Relaxed surfaces of ZnV3 (Pm-3n)

Miller indices refer to the conventional cell with roughly a = 4.8 Å. A slab's termination, or an adsorbate's site, needn't be the most stable one. Unless it was free, the lattice is the bulk crystal's, which may come from another functional.

A (211) slab with N added as an adsorbate (1 N, 24 V and 8 Zn atoms, net moment 4 μB), relaxed in RPBE with the first 16 atoms held:
33
Lattice="6.8112 0 0 0 8.3422 0 0 0 21.4419" pbc="T T F"
V 0.927 2.173 6.285
V 5.885 6.344 6.285
Zn 3.494 1.248 6.382
Zn 3.317 5.419 6.382
V 5.245 3.334 6.617
V 1.566 7.505 6.617
V 6.086 0.713 7.193
V 0.725 4.884 7.193
V 2.553 3.415 7.904
V 4.259 7.586 7.904
V 1.704 0.696 8.346
V 5.107 4.867 8.346
Zn 0.029 2.798 8.655
Zn 6.782 6.969 8.655
V 4.299 2.073 8.844
V 2.513 6.244 8.844
V 5.899 0.714 10.06
V 0.913 4.894 10.058
Zn 3.428 4.162 10.306
Zn 3.369 8.312 10.292
V 1.72 2.086 10.569
V 5.069 6.251 10.564
V 5.96 3.574 11.002
V 0.852 7.708 11.005
V 4.159 2.039 11.718
V 2.741 6.244 11.894
V 1.802 3.6 12.327
V 5.014 7.841 12.386
Zn 6.712 1.565 12.528
Zn 0.059 5.706 12.494
V 2.384 0.604 12.68
V 4.393 4.512 12.714
N 3.387 7.446 13.179

A (211) slab (24 V and 8 Zn atoms, net moment 6.2 μB), relaxed in RPBE with the first 16 atoms held:
32
Lattice="6.8112 0 0 0 8.3422 0 0 0 21.4419" pbc="T T F"
V 0.927 2.173 6.285
V 5.885 6.344 6.285
Zn 3.494 1.248 6.382
Zn 3.317 5.419 6.382
V 5.245 3.334 6.617
V 1.566 7.505 6.617
V 6.086 0.713 7.193
V 0.725 4.884 7.193
V 2.553 3.415 7.904
V 4.259 7.586 7.904
V 1.704 0.696 8.346
V 5.107 4.867 8.346
Zn 0.029 2.798 8.655
Zn 6.782 6.969 8.655
V 4.299 2.073 8.844
V 2.513 6.244 8.844
V 5.917 0.706 10.096
V 0.897 4.877 10.096
Zn 3.437 4.153 10.283
Zn 3.377 8.324 10.285
V 1.703 2.084 10.592
V 5.11 6.254 10.593
V 5.957 3.534 11.038
V 0.857 7.703 11.038
V 4.131 2.07 11.745
V 2.681 6.234 11.746
V 1.843 3.617 12.319
V 4.975 7.791 12.319
Zn 6.727 1.529 12.557
Zn 0.087 5.698 12.557
V 2.481 0.601 12.658
V 4.331 4.767 12.66
